Computed properties of SrRuAs (P4/nmm)

This crystal was built from BaRuP (P4/nmm; itself a constructed crystal) by replacing P by As, then replacing Ba by Sr.

How was it computed?
Our DFT code relaxed the cell in rVV10, with our DFT code's soft PAW datasets, plane waves to 420 eV, Gaussian smearing of 0.1 eV. A copy was also relaxed with the hybrid HSE06+D3(BJ) (our DFT code), r2SCAN+D3(BJ) (our DFT code) and BEEF-vdW (VASP).

Computing times, on virtual CPUs of a shared AMD EPYC server
Method | k-points | One run
rVV10 (our DFT code) | 10×10×4 | 55 s on 1 CPU
BEEF-vdW (VASP) | 10×10×4 | not given
r2SCAN+D3(BJ) (our DFT code) | 10×10×4 | 40 s on 1 CPU
HSE06+D3(BJ) (our DFT code) | 8×8×3 | 75 s on 4 CPUs
PBEsol+DMFT (w2dynamics) | 8×8×4 | not given
One run is the wall time to compute the 6-atom cell from scratch, at fixed geometry with those k-points, plus any analysis of its bands, orbitals and charges, which differs between methods. DMFT's k-points and times are for primitive cells, which can have fewer atoms, and one run covers its bands and all the iterations of its loop.

HSE06+D3(BJ) (our DFT code): In tests on layered crystals, this functional made a layer's own lattice about 1% too small, and put the layers about 3% too close. HSE06+D3(BJ) tends to make a metal's bands too wide and its moments too large, so a GGA is often nearer to measurement. BEEF-vdW is a GGA with nonlocal correlation for dispersion forces, fitted with surface chemistry in mind. The density of states is a broadened average over interpolated bands, and can be 20% or more from the value at the Fermi level itself. The geometry comes from the rVV10 functional, which tends to make lattice constants too large, by up to about 3%.

Where are the atoms?
Tetragonal, P4/nmm (No. 129, origin choice 1), with a = 4.216 Å, c = 8.587 Å
As 2c (0, 1/2, 0.155)
Ru 2a (0, 0, 0)
Sr 2c (1/2, 0, 0.307)

What does the calculation predict?
Property | rVV10 | HSE06+D3(BJ) | r2SCAN+D3(BJ) | BEEF-vdW
Formation energy (eV/atom) | −0.571 | −0.768 | −0.730 | −0.623
Volume per atom (Å³) | 25.44 | 22.47 | 24.95 | 26.00
Bulk modulus (GPa) | 33 | 40 | 38 | n/a
Density of states at E_F (states/eV per atom) | 0.68 | 0.52 | 0.61 | 0.63
Shear modulus (GPa) | 26 | 38 | 30 | n/a
Debye temperature from elasticity (K) | 238 | 279 | 253 | n/a
Highest phonon at Γ (cm⁻¹) | 241 | 287 | 270 | n/a

It has no band gap in rVV10. It has none in HSE06+D3(BJ) either. Dynamical mean-field theory (PBEsol+DMFT in w2dynamics; U = 4.7 eV and J = 0.62 eV on Ru d; a static U of 2 eV on As p) describes the paramagnet at 600 K. Such results depend on U and J, and some true Mott insulators stay metals. The paramagnet is a Fermi liquid. It has a mass enhancement of 1.1 and no large unscreened d moment.

What is known of its stability?
At 0 K, rVV10 finds no imaginary vibration at the zone centre.